Relaxed structures: P63/mmc Zr(0001) on Pnnm FeP2(001)

6 cells of Zr(0001) on 2 of FeP2(001), with [1-100] along [010]; the film is strained by +1.3% and +0.3% in the plane and −0.5% along its normal. The learned potential PET-MAD placed the film on the substrate, for up to three pairs of terminations. DFT then relaxed up to 6 Å on each side of the interface, with the rest of the substrate held and the rest of the film rigid, and the same atoms of each slab alone.

The interface (Fe34P68Zr30), relaxed in r2SCAN+rVV10:
132
Lattice="0 5.6211 0 -9.8365 0 0 0 0 48" pbc="T T F"
Fe -9.833 0.001 7.244
Fe -4.915 0.001 7.244
P -9.035 2.02 7.231
P -4.117 2.02 7.231
P -5.71 3.601 7.227
P -0.792 3.601 7.227
P -6.534 0.743 8.429
P -1.616 0.743 8.429
P -8.213 4.885 8.426
P -3.294 4.885 8.426
Fe -7.375 2.813 8.455
Fe -2.457 2.813 8.455
P -8.996 2.074 9.832
P -4.078 2.074 9.832
P -5.756 3.555 9.832
P -0.838 3.555 9.832
Fe -9.834 0.002 9.855
Fe -4.915 0.002 9.855
P -6.535 0.731 11.172
P -1.617 0.731 11.172
Fe -7.377 2.811 11.174
Fe -2.459 2.811 11.174
P -8.218 4.89 11.172
P -3.299 4.89 11.172
Fe -4.918 0 12.516
Fe 0 0 12.516
P -8.996 2.076 12.516
P -4.078 2.076 12.516
P -5.758 3.545 12.516
P -0.84 3.545 12.516
P -6.537 0.735 13.871
P -1.619 0.735 13.871
Fe -7.377 2.811 13.871
Fe -2.459 2.811 13.871
P -8.217 4.886 13.871
P -3.299 4.886 13.871
Fe -4.918 0 15.227
Fe 0 0 15.227
P -8.996 2.076 15.227
P -4.078 2.076 15.227
P -5.758 3.545 15.227
P -0.84 3.545 15.227
P -6.537 0.735 16.582
P -1.619 0.735 16.582
Fe -7.377 2.811 16.582
Fe -2.459 2.811 16.582
P -8.217 4.886 16.582
P -3.299 4.886 16.582
Fe -4.918 0 17.937
Fe 0 0 17.937
P -8.996 2.076 17.937
P -4.078 2.076 17.937
P -5.758 3.545 17.937
P -0.84 3.545 17.937
P -6.537 0.735 19.293
P -1.619 0.735 19.293
Fe -7.377 2.811 19.293
Fe -2.459 2.811 19.293
P -8.217 4.886 19.293
P -3.299 4.886 19.293
Fe -4.918 0 20.648
Fe 0 0 20.648
P -8.996 2.076 20.648
P -4.078 2.076 20.648
P -5.758 3.545 20.648
P -0.84 3.545 20.648
P -6.537 0.735 22.003
P -1.619 0.735 22.003
Fe -7.377 2.811 22.003
Fe -2.459 2.811 22.003
P -8.217 4.886 22.003
P -3.299 4.886 22.003
Fe -4.918 0 23.359
Fe 0 0 23.359
P -8.996 2.076 23.359
P -4.078 2.076 23.359
P -5.758 3.545 23.359
P -0.84 3.545 23.359
P -6.542 0.733 24.731
P -1.608 0.731 24.708
Fe -7.382 2.813 24.724
Fe -2.456 2.806 24.711
P -8.219 4.888 24.725
P -3.306 4.886 24.718
P -4.094 2.068 26.025
P -0.829 3.538 26.047
P -8.983 2.064 26.08
P -5.779 3.56 26.055
Fe -9.822 5.62 26.077
Fe -4.934 5.619 26.056
P -1.589 0.704 27.433
Fe -2.458 2.785 27.398
P -3.284 4.88 27.43
P -6.55 0.714 27.545
Fe -7.399 2.834 27.456
P -8.232 4.915 27.555
P -4.04 1.947 28.671
P -5.644 3.438 28.678
P -1.016 3.628 28.767
Fe -4.878 5.551 28.769
Fe -0.025 0.02 28.876
P -9.068 2.258 28.899
Zr -1.917 1.38 30.107
Zr -7.352 4.096 30.331
Zr -3.703 4.06 30.429
Zr -5.49 1.389 30.789
Zr -8.706 1.117 31.092
Zr -0.431 4.072 31.163
Zr -3.72 2.347 33.185
Zr -5.479 4.975 33.152
Zr -2.401 5.177 33.169
Zr -0.656 2.043 33.333
Zr -7.091 2.347 33.263
Zr -8.61 4.983 33.416
Zr -8.762 1.323 35.811
Zr -5.484 1.323 35.811
Zr -2.205 1.323 35.811
Zr -7.123 4.133 35.811
Zr -3.844 4.133 35.811
Zr -0.565 4.133 35.811
Zr -7.122 2.242 38.412
Zr -3.843 2.242 38.412
Zr -0.564 2.242 38.412
Zr -8.761 5.052 38.412
Zr -5.482 5.052 38.412
Zr -2.203 5.052 38.412
Zr -8.773 1.323 40.828
Zr -5.494 1.323 40.828
Zr -2.216 1.323 40.828
Zr -7.134 4.133 40.828
Zr -3.855 4.133 40.828
Zr -0.576 4.133 40.828

The strained slab of P63/mmc Zr(0001) alone (Zr30), relaxed in r2SCAN+rVV10:
30
Lattice="0 5.6211 0 -9.8365 0 0 0 0 23.04" pbc="T T F"
Zr -8.772 1.317 6.518
Zr -5.493 1.317 6.518
Zr -2.214 1.317 6.518
Zr -7.132 4.128 6.518
Zr -3.853 4.128 6.518
Zr -0.575 4.128 6.518
Zr -7.129 2.23 8.912
Zr -3.85 2.23 8.912
Zr -0.572 2.23 8.912
Zr -8.769 5.041 8.912
Zr -5.49 5.041 8.912
Zr -2.211 5.041 8.912
Zr -8.771 1.301 11.515
Zr -5.492 1.301 11.515
Zr -2.213 1.301 11.515
Zr -7.131 4.112 11.515
Zr -3.852 4.112 11.515
Zr -0.574 4.112 11.515
Zr -7.13 2.22 14.116
Zr -3.851 2.22 14.116
Zr -0.572 2.22 14.116
Zr -8.77 5.031 14.116
Zr -5.491 5.031 14.116
Zr -2.212 5.031 14.116
Zr -8.782 1.301 16.532
Zr -5.503 1.301 16.532
Zr -2.224 1.301 16.532
Zr -7.142 4.112 16.532
Zr -3.863 4.112 16.532
Zr -0.585 4.112 16.532
